Relaxed crystal structures

Ca3Al (Fm-3m), relaxed in r2SCAN:
{"group": "Fm-3m", "cell": {"a": 7.93}, "sites": [["Al", "4a", 0, 0, 0], ["Ca", "4b", 0.5, 0.5, 0.5], ["Ca", "8c", 0.25, 0.25, 0.25]]}

LiCa7 (Im-3m), relaxed in r2SCAN:
{"group": "Im-3m", "cell": {"a": 8.701}, "sites": [["Li", "2a", 0, 0, 0], ["Ca", "6b", 0, 0.5, 0.5], ["Ca", "8c", 0.25, 0.25, 0.25]]}

Ca (P6/mmm), relaxed in r2SCAN:
{"group": "P6/mmm", "cell": {"a": 6.332, "c": 3.776}, "sites": [["Ca", "1a", 0, 0, 0], ["Ca", "2d", "1/3", "2/3", 0.5]]}

NaCa9 (P4/mmm), relaxed in r2SCAN:
{"group": "P4/mmm", "cell": {"a": 3.949, "c": 27.298}, "sites": [["Na", "1a", 0, 0, 0], ["Ca", "2h", 0.5, 0.5, 0.0945], ["Ca", "2g", 0, 0, 0.1956], ["Ca", "2h", 0.5, 0.5, 0.2973], ["Ca", "2g", 0, 0, 0.3987], ["Ca", "1d", 0.5, 0.5, 0.5]]}

KCa9 (P4/mmm), relaxed in r2SCAN:
{"group": "P4/mmm", "cell": {"a": 3.953, "c": 29.098}, "sites": [["K", "1a", 0, 0, 0], ["Ca", "2h", 0.5, 0.5, 0.12], ["Ca", "2g", 0, 0, 0.2149], ["Ca", "2h", 0.5, 0.5, 0.31], ["Ca", "2g", 0, 0, 0.405], ["Ca", "1d", 0.5, 0.5, 0.5]]}

LiCa9 (R-3m), relaxed in r2SCAN:
{"group": "R-3m", "cell": {"a": 6.191, "c": 37.506}, "sites": [["Li", "3a", 0, 0, 0], ["Ca", "6c", 0, 0, 0.0957], ["Ca", "6c", 0, 0, 0.2001], ["Ca", "6c", 0, 0, 0.3028], ["Ca", "6c", 0, 0, 0.4019], ["Ca", "3b", 0, 0, 0.5]]}

Ca7Al (Fm-3m), relaxed in PBE:
{"group": "Fm-3m", "cell": {"a": 10.612}, "sites": [["Al", "4a", 0, 0, 0], ["Ca", "4b", 0.5, 0.5, 0.5], ["Ca", "24d", 0, 0.25, 0.25]]}
